Relaxed structures from a DFT study of S substituting for Ti at the coincidence interface of C54 TiSi2(001) with Ta-terminated WC-type TaN(0001)

They can include metastable forms and reference structures, such as a clean host or a free molecule. Learned potentials proposed many of the starting structures, and made any amorphous part.

A slab (N57Si84Ta76Ti42), relaxed in r2SCAN with the first 59 atoms held:
259
Lattice="11.873 4.1324 0 2.3153 12.3972 0 0 0 34.83" pbc="T T F"
N 11.844 4.145 13.745
N 8.96 4.377 13.738
N 6.085 4.59 13.733
N 10.556 6.762 13.746
N 7.686 6.989 13.722
N 4.837 7.207 13.717
N 1.982 7.398 13.747
N 12.201 9.172 13.735
N 6.466 9.595 13.705
N 3.54 9.807 13.711
N 9.671 14.342 13.713
N 4.454 2.196 13.775
N 1.575 2.393 13.783
N 3.201 4.788 13.755
N 9.325 9.377 13.777
N 10.945 11.767 13.788
N 8.063 11.978 13.762
N 5.159 12.203 13.761
N 12.563 14.166 13.763
Ta 7.452 3.585 15.12
Ta 4.952 8.907 15.101
Ta 4.6 3.892 15.247
Ta 1.677 4.059 15.21
Ta 11.893 5.793 15.221
Ta 8.993 6.063 15.205
Ta 6.201 6.26 15.228
Ta 3.402 6.442 15.21
Ta 10.73 8.451 15.205
Ta 7.803 8.623 15.22
Ta 2.095 9.028 15.248
Ta 12.369 10.837 15.216
Ta 6.556 11.261 15.179
Ta 3.634 11.432 15.209
Ta 11.091 13.462 15.218
Ta 8.157 13.649 15.183
Ta 2.965 1.464 15.34
Ta 9.436 11.041 15.331
Ta 12.641 15.888 15.252
Si 10.111 5.504 17.448
Si 2.297 7.098 17.423
Si 11.968 9.564 17.449
Si 7.32 9.838 17.435
Si 5.025 10.939 17.399
Si 9.688 13.972 17.405
Si 5.088 2.686 17.46
Si 5.08 5.472 17.479
Si 7.348 7.04 17.46
Si 12.4 7.008 17.458
Ti 7.539 4.386 17.619
Ti 4.884 8.118 17.614
Si 2.646 9.87 17.597
Si 12.076 15.005 17.581
Ti 2.792 4.176 17.679
Ti 9.619 8.371 17.657
Ti 11.904 12.332 17.666
Ti 2.766 12.532 17.655
Ti 7.364 12.45 17.655
Si 2.771 1.491 17.88
Si 9.625 11.016 17.877
Ta 2.973 1.469 6.51
Ta 7.47 3.642 6.503
Ta 4.588 3.86 6.507
Ta 1.707 4.078 6.51
Ta 11.966 5.819 6.509
Ta 9.086 6.036 6.504
Ta 6.204 6.253 6.501
Ta 3.323 6.47 6.504
Ta 10.701 8.429 6.508
Ta 7.821 8.647 6.503
Ta 4.939 8.864 6.5
Ta 2.058 9.081 6.504
Ta 12.316 10.82 6.508
Ta 9.436 11.039 6.509
Ta 6.555 11.258 6.506
Ta 3.674 11.475 6.506
Ta 11.05 13.43 6.507
Ta 8.169 13.648 6.508
Ta 12.666 15.823 6.506
N 4.471 2.192 7.983
N 1.591 2.411 7.985
N 11.849 4.152 7.981
N 8.969 4.368 7.977
N 6.086 4.585 7.976
N 3.206 4.802 7.981
N 10.585 6.762 7.981
N 7.704 6.979 7.975
N 4.822 7.195 7.974
N 1.941 7.413 7.979
N 12.2 9.153 7.983
N 9.32 9.373 7.981
N 6.439 9.59 7.975
N 3.556 9.807 7.976
N 10.934 11.763 7.983
N 8.055 11.981 7.982
N 5.172 12.2 7.981
N 12.549 14.155 7.979
N 9.668 14.371 7.98
Ta 2.971 1.469 9.411
Ta 7.468 3.642 9.397
Ta 4.586 3.859 9.404
Ta 1.706 4.077 9.408
Ta 11.964 5.819 9.407
Ta 9.084 6.036 9.399
Ta 6.204 6.253 9.395
Ta 3.322 6.469 9.399
Ta 10.7 8.429 9.405
Ta 7.821 8.647 9.398
Ta 4.939 8.864 9.392
Ta 2.058 9.08 9.4
Ta 12.316 10.82 9.406
Ta 9.436 11.039 9.409
Ta 6.554 11.258 9.401
Ta 3.672 11.475 9.401
Ta 11.05 13.429 9.404
Ta 8.168 13.647 9.404
Ta 12.665 15.823 9.402
N 4.823 7.195 10.845
N 6.442 9.592 10.847
N 3.555 9.808 10.849
N 4.466 2.191 10.867
N 1.59 2.409 10.869
N 11.846 4.152 10.86
N 8.968 4.368 10.852
N 6.084 4.584 10.852
N 3.205 4.799 10.859
N 10.582 6.762 10.859
N 7.703 6.98 10.851
N 1.944 7.412 10.858
N 12.2 9.154 10.862
N 9.322 9.376 10.861
N 10.935 11.762 10.864
N 8.057 11.98 10.861
N 5.171 12.204 10.863
N 12.551 14.155 10.859
N 9.668 14.368 10.854
Ta 2.965 1.468 12.335
Ta 7.467 3.639 12.291
Ta 4.583 3.855 12.313
Ta 1.704 4.075 12.317
Ta 11.957 5.819 12.316
Ta 9.082 6.037 12.303
Ta 6.2 6.252 12.294
Ta 3.327 6.464 12.304
Ta 10.699 8.433 12.312
Ta 7.825 8.654 12.299
Ta 4.942 8.866 12.281
Ta 2.059 9.081 12.308
Ta 12.321 10.821 12.314
Ta 9.443 11.039 12.332
Ta 6.557 11.261 12.303
Ta 3.67 11.477 12.304
Ta 11.054 13.424 12.311
Ta 8.168 13.643 12.307
Ta 12.662 15.821 12.311
Ti 3.794 6.252 19.609
Ti 8.614 6.256 19.623
Si 8.682 3.507 19.713
Si 6.185 4.842 19.689
Si 10.97 4.839 19.721
Si 1.407 4.88 19.687
Si 10.999 7.631 19.683
Si 6.231 7.655 19.693
Si 3.727 8.992 19.703
Ti 6.155 10.376 19.699
Si 13.298 11.811 19.723
Ti 8.561 14.517 19.715
Ti 1.456 2.145 19.792
Si 3.915 3.473 19.772
Si 8.491 9.027 19.782
Ti 10.947 10.361 19.804
Si 3.852 11.777 19.789
Si 8.534 11.789 19.836
Si 6.189 13.099 19.83
Si 10.863 13.127 19.811
Ti 13.3 14.52 19.777
Si 3.795 4.883 21.817
Si 8.545 4.874 21.839
Ti 6.206 6.246 21.838
Si 3.847 7.625 21.815
Si 8.618 7.629 21.848
Si 1.452 0.725 21.884
Ti 3.864 2.119 21.906
Si 1.497 3.546 21.873
Si 6.283 3.525 21.863
Ti 1.421 6.26 21.855
Ti 10.964 6.253 21.862
Si 6.137 8.97 21.855
Si 10.889 8.961 21.898
Ti 3.794 10.362 21.875
Ti 8.549 10.377 21.931
Si 6.208 11.739 21.905
Si 10.951 11.782 21.911
Si 8.513 13.146 21.922
Si 13.258 13.128 21.886
Ti 10.921 14.539 21.903
Si 13.316 15.913 21.889
Si 2.67 5.59 23.936
Si 0.297 1.431 23.987
Si 2.603 2.781 23.961
Si 7.374 2.802 24.041
Ti 5.007 4.182 23.962
Ti 9.763 4.19 24
Si 7.425 5.575 24.009
Si 4.982 6.938 23.953
Si 9.732 6.931 24.022
Ti 2.636 8.321 23.976
Ti 7.392 8.316 23.991
Ti 12.148 8.322 23.996
Si 5.038 9.712 23.983
Si 2.57 11.056 23.991
Si 12.103 11.074 24.036
Ti 4.976 12.441 24
Ti 9.736 12.451 24.029
Si 12.124 13.821 24.044
Si 9.789 9.701 24.054
Si 7.353 11.075 24.068
Si 7.375 13.823 24.054
Ti 2.643 4.19 26.04
Si 2.697 1.45 26.11
Si 4.941 2.838 26.125
Si 5.034 5.576 26.076
Si 2.589 6.927 26.088
Si 12.134 6.927 26.104
Ti 4.988 8.307 26.12
Si 2.648 9.682 26.128
Si 7.265 9.666 26.106
Si 12.215 9.678 26.134
Si 4.952 11.076 26.139
Si 9.88 11.076 26.14
Ti 2.61 12.453 26.139
Si 9.596 13.828 26.136
Si 12.208 15.224 26.099
Ti 7.393 4.192 26.195
Si 9.794 5.545 26.17
Si 7.36 6.955 26.162
Ti 9.767 8.311 26.207
Ti 7.376 12.434 26.266
Ti 12.1 12.466 26.25
Si 8.628 10.228 27.961
Si 10.849 14.68 27.963
Ti 1.447 2.082 28.222
Si 6.089 5.048 28.195
Ti 3.84 6.293 28.2
Si 11.055 7.444 28.212
Si 3.766 9.036 28.242
Ti 6.031 2.216 28.274
Si 3.759 3.624 28.255
Si 1.535 4.756 28.256
Si 10.822 4.844 28.279
Ti 8.571 6.251 28.259
Si 1.706 7.67 28.28
Si 6.317 7.658 28.27
Ti 11.132 10.283 28.286
Ti 6.102 10.352 28.305
Si 3.844 11.718 28.253
Si 5.894 13.093 28.297
Ti 13.376 14.546 28.297
Si 7.903 12.225 29.046
Si 11.574 12.674 29.034

A slab (N57SSi84Ta76Ti41), relaxed in r2SCAN with the first 59 atoms held:
259
Lattice="11.873 4.1324 0 2.3153 12.3972 0 0 0 34.83" pbc="T T F"
N 11.844 4.145 13.745
N 8.96 4.377 13.738
N 6.085 4.59 13.733
N 10.556 6.762 13.746
N 7.686 6.989 13.722
N 4.837 7.207 13.717
N 1.982 7.398 13.747
N 12.201 9.172 13.735
N 6.466 9.595 13.705
N 3.54 9.807 13.711
N 9.671 14.342 13.713
N 4.454 2.196 13.775
N 1.575 2.393 13.783
N 3.201 4.788 13.755
N 9.325 9.377 13.777
N 10.945 11.767 13.788
N 8.063 11.978 13.762
N 5.159 12.203 13.761
N 12.563 14.166 13.763
Ta 7.452 3.585 15.12
Ta 4.952 8.907 15.101
Ta 4.6 3.892 15.247
Ta 1.677 4.059 15.21
Ta 11.893 5.793 15.221
Ta 8.993 6.063 15.205
Ta 6.201 6.26 15.228
Ta 3.402 6.442 15.21
Ta 10.73 8.451 15.205
Ta 7.803 8.623 15.22
Ta 2.095 9.028 15.248
Ta 12.369 10.837 15.216
Ta 6.556 11.261 15.179
Ta 3.634 11.432 15.209
Ta 11.091 13.462 15.218
Ta 8.157 13.649 15.183
Ta 2.965 1.464 15.34
Ta 9.436 11.041 15.331
Ta 12.641 15.888 15.252
Si 10.111 5.504 17.448
Si 2.297 7.098 17.423
Si 11.968 9.564 17.449
Si 7.32 9.838 17.435
Si 5.025 10.939 17.399
Si 9.688 13.972 17.405
Si 5.088 2.686 17.46
Si 5.08 5.472 17.479
Si 7.348 7.04 17.46
Si 12.4 7.008 17.458
Ti 7.539 4.386 17.619
Ti 4.884 8.118 17.614
Si 2.646 9.87 17.597
Si 12.076 15.005 17.581
Ti 2.792 4.176 17.679
Ti 9.619 8.371 17.657
Ti 11.904 12.332 17.666
Ti 2.766 12.532 17.655
Ti 7.364 12.45 17.655
Si 2.771 1.491 17.88
Si 9.625 11.016 17.877
Ta 2.973 1.469 6.51
Ta 7.47 3.642 6.503
Ta 4.588 3.86 6.507
Ta 1.707 4.078 6.51
Ta 11.966 5.819 6.509
Ta 9.086 6.036 6.504
Ta 6.204 6.253 6.501
Ta 3.323 6.47 6.504
Ta 10.701 8.429 6.508
Ta 7.821 8.647 6.503
Ta 4.939 8.864 6.5
Ta 2.058 9.081 6.504
Ta 12.316 10.82 6.508
Ta 9.436 11.039 6.509
Ta 6.555 11.258 6.506
Ta 3.674 11.475 6.506
Ta 11.05 13.43 6.507
Ta 8.169 13.648 6.508
Ta 12.666 15.823 6.506
N 4.471 2.192 7.983
N 1.591 2.411 7.985
N 11.849 4.152 7.981
N 8.969 4.368 7.977
N 6.086 4.585 7.976
N 3.206 4.802 7.981
N 10.585 6.762 7.981
N 7.704 6.979 7.975
N 4.822 7.195 7.974
N 1.941 7.413 7.979
N 12.2 9.153 7.983
N 9.32 9.373 7.981
N 6.439 9.59 7.975
N 3.556 9.807 7.976
N 10.934 11.763 7.983
N 8.055 11.981 7.982
N 5.172 12.2 7.981
N 12.549 14.155 7.979
N 9.668 14.371 7.98
Ta 2.971 1.469 9.411
Ta 7.468 3.642 9.397
Ta 4.586 3.858 9.404
Ta 1.706 4.077 9.408
Ta 11.964 5.819 9.407
Ta 9.084 6.036 9.399
Ta 6.204 6.253 9.395
Ta 3.322 6.469 9.399
Ta 10.7 8.429 9.405
Ta 7.821 8.647 9.398
Ta 4.939 8.864 9.392
Ta 2.058 9.08 9.4
Ta 12.316 10.82 9.406
Ta 9.436 11.039 9.409
Ta 6.554 11.258 9.401
Ta 3.672 11.475 9.402
Ta 11.05 13.429 9.404
Ta 8.168 13.647 9.404
Ta 12.665 15.823 9.402
N 4.823 7.195 10.845
N 6.442 9.592 10.847
N 3.555 9.808 10.849
N 4.466 2.191 10.867
N 1.59 2.408 10.869
N 11.846 4.152 10.86
N 8.968 4.368 10.852
N 6.084 4.584 10.852
N 3.205 4.799 10.859
N 10.582 6.762 10.859
N 7.703 6.98 10.851
N 1.944 7.412 10.858
N 12.2 9.154 10.862
N 9.322 9.376 10.861
N 10.935 11.762 10.865
N 8.057 11.98 10.861
N 5.171 12.204 10.863
N 12.551 14.155 10.859
N 9.668 14.368 10.854
Ta 2.965 1.468 12.334
Ta 7.467 3.639 12.291
Ta 4.583 3.855 12.313
Ta 1.704 4.075 12.317
Ta 11.957 5.819 12.316
Ta 9.082 6.037 12.303
Ta 6.201 6.252 12.294
Ta 3.327 6.464 12.304
Ta 10.699 8.433 12.312
Ta 7.825 8.654 12.299
Ta 4.942 8.866 12.281
Ta 2.059 9.081 12.308
Ta 12.321 10.821 12.314
Ta 9.443 11.039 12.332
Ta 6.557 11.261 12.303
Ta 3.67 11.477 12.304
Ta 11.054 13.424 12.311
Ta 8.168 13.643 12.307
Ta 12.662 15.821 12.311
Ti 3.796 6.25 19.617
Ti 8.618 6.261 19.617
Si 8.686 3.511 19.702
Si 10.973 4.838 19.715
Si 1.404 4.881 19.689
Si 6.183 4.857 19.692
Si 11.004 7.63 19.677
Si 6.236 7.657 19.7
Si 3.723 8.987 19.708
Ti 6.154 10.377 19.705
Si 13.296 11.798 19.718
Ti 8.562 14.522 19.713
Ti 1.461 2.146 19.797
Si 3.914 3.478 19.783
Si 8.485 9.03 19.781
Ti 10.945 10.355 19.797
Si 3.85 11.775 19.794
Si 8.532 11.784 19.835
Si 6.189 13.106 19.834
Si 10.865 13.121 19.804
Ti 13.297 14.516 19.765
Si 3.785 4.884 21.846
Si 8.556 4.879 21.822
Si 3.859 7.624 21.83
Si 8.615 7.632 21.844
Si 1.459 0.724 21.888
Ti 3.861 2.125 21.921
Si 6.271 3.538 21.851
Si 1.5 3.554 21.882
Ti 6.197 6.25 21.863
Ti 1.435 6.254 21.863
Ti 10.965 6.256 21.851
Si 6.125 8.967 21.864
Si 10.896 8.958 21.895
Ti 3.807 10.353 21.884
Ti 8.547 10.379 21.938
Si 6.193 11.749 21.913
Si 10.953 11.772 21.899
Si 8.512 13.148 21.901
Si 13.276 13.119 21.86
Ti 10.915 14.546 21.879
Si 13.326 15.911 21.861
Si 0.303 1.462 23.965
Si 2.601 2.817 24.004
Si 7.35 2.817 24.018
Ti 5.028 4.192 23.979
Ti 9.789 4.189 23.971
Si 7.437 5.538 23.985
Si 2.678 5.585 23.993
Si 9.736 6.942 24.012
Si 4.981 6.951 24.036
Ti 2.62 8.298 23.971
Ti 7.386 8.322 23.982
Ti 12.149 8.33 24.011
Si 12.09 11.045 24.003
Si 2.576 11.052 23.955
Si 7.322 11.104 24.044
Ti 4.964 12.45 24.029
Ti 9.726 12.448 24.002
Si 12.148 13.823 23.968
Si 5.038 9.685 24.052
Si 9.789 9.693 24.06
Si 7.402 13.817 24.058
Si 4.723 2.79 26.049
Si 7.467 6.888 26.03
Si 10.032 13.85 26.043
Si 4.922 5.547 26.106
Si 9.88 5.533 26.088
Si 12.139 6.935 26.13
Si 2.585 6.965 26.142
Si 2.62 9.701 26.077
Si 7.309 9.75 26.079
Si 9.827 11.104 26.127
Ti 2.609 12.443 26.058
Ti 12.136 12.458 26.141
Si 12.074 15.189 26.11
Si 2.682 1.467 26.173
Ti 2.632 4.197 26.177
Ti 7.452 4.203 26.219
Si 12.188 9.682 26.16
Si 4.891 11.082 26.159
Ti 5.08 8.287 26.3
Ti 9.7 8.334 26.26
Ti 7.307 12.418 26.277
S 8.545 14.527 27.529
Si 6.25 6.077 28
Si 8.548 10.647 28.068
Ti 8.748 6.205 28.185
Si 11.117 7.623 28.227
Si 7.532 8.35 28.199
Si 3.568 9.082 28.246
Ti 13.284 14.509 28.224
Ti 1.433 2.124 28.295
Si 9.031 3.67 28.304
Si 11.09 4.869 28.284
Ti 3.735 6.244 28.284
Si 1.511 7.66 28.338
Ti 6.016 10.376 28.287
Ti 11.039 10.413 28.275
Si 3.608 11.76 28.34
Si 1.327 4.843 28.386
Si 5.686 12.938 28.367
Si 3.363 3.774 28.731
Si 11.345 12.871 28.657
Si 5.324 8.046 29.28

A slab (N57Si84Ta76Ti42), relaxed in r2SCAN with the first 59 atoms held:
259
Lattice="11.873 4.1324 0 2.3153 12.3972 0 0 0 34.83" pbc="T T F"
N 11.844 4.145 13.745
N 8.96 4.377 13.738
N 6.085 4.59 13.733
N 10.556 6.762 13.746
N 7.686 6.989 13.722
N 4.837 7.207 13.717
N 1.982 7.398 13.747
N 12.201 9.172 13.735
N 6.466 9.595 13.705
N 3.54 9.807 13.711
N 9.671 14.342 13.713
N 4.454 2.196 13.775
N 1.575 2.393 13.783
N 3.201 4.788 13.755
N 9.325 9.377 13.777
N 10.945 11.767 13.788
N 8.063 11.978 13.762
N 5.159 12.203 13.761
N 12.563 14.166 13.763
Ta 7.452 3.585 15.12
Ta 4.952 8.907 15.101
Ta 4.6 3.892 15.247
Ta 1.677 4.059 15.21
Ta 11.893 5.793 15.221
Ta 8.993 6.063 15.205
Ta 6.201 6.26 15.228
Ta 3.402 6.442 15.21
Ta 10.73 8.451 15.205
Ta 7.803 8.623 15.22
Ta 2.095 9.028 15.248
Ta 12.369 10.837 15.216
Ta 6.556 11.261 15.179
Ta 3.634 11.432 15.209
Ta 11.091 13.462 15.218
Ta 8.157 13.649 15.183
Ta 2.965 1.464 15.34
Ta 9.436 11.041 15.331
Ta 12.641 15.888 15.252
Si 10.111 5.504 17.448
Si 2.297 7.098 17.423
Si 11.968 9.564 17.449
Si 7.32 9.838 17.435
Si 5.025 10.939 17.399
Si 9.688 13.972 17.405
Si 5.088 2.686 17.46
Si 5.08 5.472 17.479
Si 7.348 7.04 17.46
Si 12.4 7.008 17.458
Ti 7.539 4.386 17.619
Ti 4.884 8.118 17.614
Si 2.646 9.87 17.597
Si 12.076 15.005 17.581
Ti 2.792 4.176 17.679
Ti 9.619 8.371 17.657
Ti 11.904 12.332 17.666
Ti 2.766 12.532 17.655
Ti 7.364 12.45 17.655
Si 2.771 1.491 17.88
Si 9.625 11.016 17.877
Ta 2.973 1.469 6.51
Ta 7.47 3.642 6.503
Ta 4.588 3.86 6.507
Ta 1.707 4.078 6.51
Ta 11.966 5.819 6.509
Ta 9.086 6.036 6.504
Ta 6.204 6.253 6.501
Ta 3.323 6.47 6.504
Ta 10.701 8.429 6.508
Ta 7.821 8.647 6.503
Ta 4.939 8.864 6.5
Ta 2.058 9.081 6.504
Ta 12.316 10.82 6.508
Ta 9.436 11.039 6.509
Ta 6.555 11.258 6.506
Ta 3.674 11.475 6.506
Ta 11.05 13.43 6.507
Ta 8.169 13.648 6.508
Ta 12.666 15.823 6.506
N 4.471 2.192 7.983
N 1.591 2.411 7.985
N 11.849 4.152 7.981
N 8.969 4.368 7.977
N 6.086 4.585 7.976
N 3.206 4.802 7.981
N 10.585 6.762 7.981
N 7.704 6.979 7.975
N 4.822 7.195 7.974
N 1.941 7.413 7.979
N 12.2 9.153 7.983
N 9.32 9.373 7.981
N 6.439 9.59 7.975
N 3.556 9.807 7.976
N 10.934 11.763 7.983
N 8.055 11.981 7.982
N 5.172 12.2 7.981
N 12.549 14.155 7.979
N 9.668 14.371 7.98
Ta 2.971 1.469 9.411
Ta 7.468 3.642 9.397
Ta 4.586 3.858 9.404
Ta 1.706 4.077 9.408
Ta 11.964 5.819 9.407
Ta 9.084 6.036 9.399
Ta 6.204 6.253 9.395
Ta 3.322 6.469 9.399
Ta 10.7 8.429 9.405
Ta 7.821 8.647 9.398
Ta 4.939 8.864 9.392
Ta 2.058 9.08 9.4
Ta 12.316 10.82 9.406
Ta 9.436 11.039 9.409
Ta 6.554 11.258 9.401
Ta 3.672 11.475 9.402
Ta 11.05 13.429 9.404
Ta 8.168 13.647 9.404
Ta 12.665 15.823 9.402
N 4.823 7.195 10.845
N 6.442 9.592 10.847
N 3.555 9.808 10.849
N 4.466 2.191 10.867
N 1.59 2.409 10.869
N 11.846 4.152 10.86
N 8.968 4.368 10.852
N 6.084 4.584 10.852
N 3.205 4.799 10.859
N 10.582 6.762 10.859
N 7.703 6.98 10.851
N 1.944 7.412 10.858
N 12.2 9.154 10.862
N 9.322 9.376 10.861
N 10.935 11.761 10.865
N 8.057 11.98 10.861
N 5.171 12.204 10.863
N 12.551 14.155 10.859
N 9.668 14.368 10.854
Ta 2.965 1.468 12.334
Ta 7.467 3.639 12.291
Ta 4.583 3.856 12.313
Ta 1.704 4.075 12.317
Ta 11.957 5.819 12.316
Ta 9.082 6.037 12.303
Ta 6.201 6.252 12.294
Ta 3.327 6.464 12.304
Ta 10.699 8.433 12.312
Ta 7.825 8.654 12.299
Ta 4.942 8.866 12.281
Ta 2.059 9.081 12.308
Ta 12.321 10.821 12.314
Ta 9.443 11.039 12.332
Ta 6.557 11.261 12.303
Ta 3.67 11.477 12.304
Ta 11.054 13.424 12.311
Ta 8.168 13.643 12.307
Ta 12.662 15.821 12.311
Ti 3.793 6.249 19.625
Ti 8.616 6.261 19.616
Si 8.684 3.512 19.701
Si 10.974 4.84 19.713
Si 1.405 4.876 19.693
Si 6.184 4.852 19.694
Si 11.004 7.63 19.677
Si 6.233 7.657 19.698
Si 3.721 8.984 19.707
Ti 6.153 10.376 19.703
Si 13.292 11.8 19.722
Ti 8.563 14.522 19.717
Ti 1.46 2.147 19.797
Si 3.916 3.479 19.788
Si 8.484 9.029 19.778
Ti 10.944 10.356 19.799
Si 3.851 11.775 19.792
Si 8.534 11.791 19.836
Si 6.189 13.107 19.835
Si 10.862 13.122 19.802
Ti 13.297 14.516 19.765
Si 8.547 4.882 21.814
Si 3.858 7.626 21.838
Si 8.611 7.633 21.844
Si 1.459 0.726 21.884
Ti 3.858 2.124 21.93
Si 1.504 3.545 21.892
Si 6.271 3.533 21.871
Si 3.789 4.881 21.857
Ti 1.437 6.251 21.863
Ti 6.191 6.255 21.855
Ti 10.961 6.257 21.852
Si 6.124 8.966 21.863
Si 10.896 8.956 21.896
Ti 3.808 10.354 21.883
Ti 8.55 10.371 21.928
Si 6.199 11.743 21.906
Si 10.943 11.777 21.894
Si 13.273 13.123 21.866
Si 8.506 13.152 21.918
Ti 10.912 14.546 21.879
Si 13.318 15.909 21.855
Si 2.575 11.062 23.945
Si 0.306 1.461 23.957
Si 2.618 2.82 24.021
Si 7.365 2.791 24.033
Ti 5.025 4.185 24.002
Ti 9.778 4.197 23.955
Si 7.422 5.542 23.968
Si 2.679 5.586 24.008
Si 4.977 6.949 24.037
Si 9.728 6.941 24.017
Ti 2.616 8.298 23.981
Ti 7.382 8.32 23.987
Ti 12.141 8.325 24.014
Si 12.088 11.046 23.978
Si 7.331 11.093 24.028
Ti 4.971 12.442 24.009
Ti 9.736 12.448 24.015
Si 12.129 13.833 23.964
Si 5.036 9.682 24.056
Si 9.779 9.685 24.057
Si 7.388 13.828 24.064
Si 7.458 6.884 26.044
Ti 2.599 12.449 26.049
Si 2.684 1.442 26.125
Si 4.906 5.546 26.105
Si 9.866 5.527 26.095
Si 12.122 6.925 26.12
Si 2.619 9.732 26.068
Si 7.299 9.739 26.09
Si 12.143 9.707 26.13
Si 9.83 11.093 26.115
Ti 12.127 12.464 26.089
Si 12.071 15.203 26.072
Si 5.029 2.808 26.189
Ti 2.641 4.187 26.2
Ti 7.398 4.207 26.185
Si 2.575 6.983 26.166
Si 4.888 11.09 26.159
Ti 7.362 12.417 26.246
Si 9.771 13.8 26.184
Ti 5.068 8.29 26.316
Ti 9.692 8.325 26.267
Si 6.215 6.041 28.018
Si 8.544 10.646 28.064
Ti 1.502 2.186 28.234
Si 8.645 3.323 28.177
Si 1.274 4.885 28.245
Ti 8.731 6.127 28.202
Si 11.102 7.573 28.241
Si 7.501 8.314 28.184
Si 3.527 9.09 28.239
Si 6.026 13.255 28.246
Ti 13.275 14.58 28.204
Si 4.094 3.506 28.318
Si 11.077 4.856 28.255
Ti 3.689 6.22 28.301
Ti 5.987 10.402 28.297
Ti 11.044 10.478 28.287
Si 3.699 11.913 28.294
Si 13.272 11.894 28.292
Si 10.955 13.123 28.302
Ti 8.548 14.383 28.271
Si 5.287 8.034 29.257
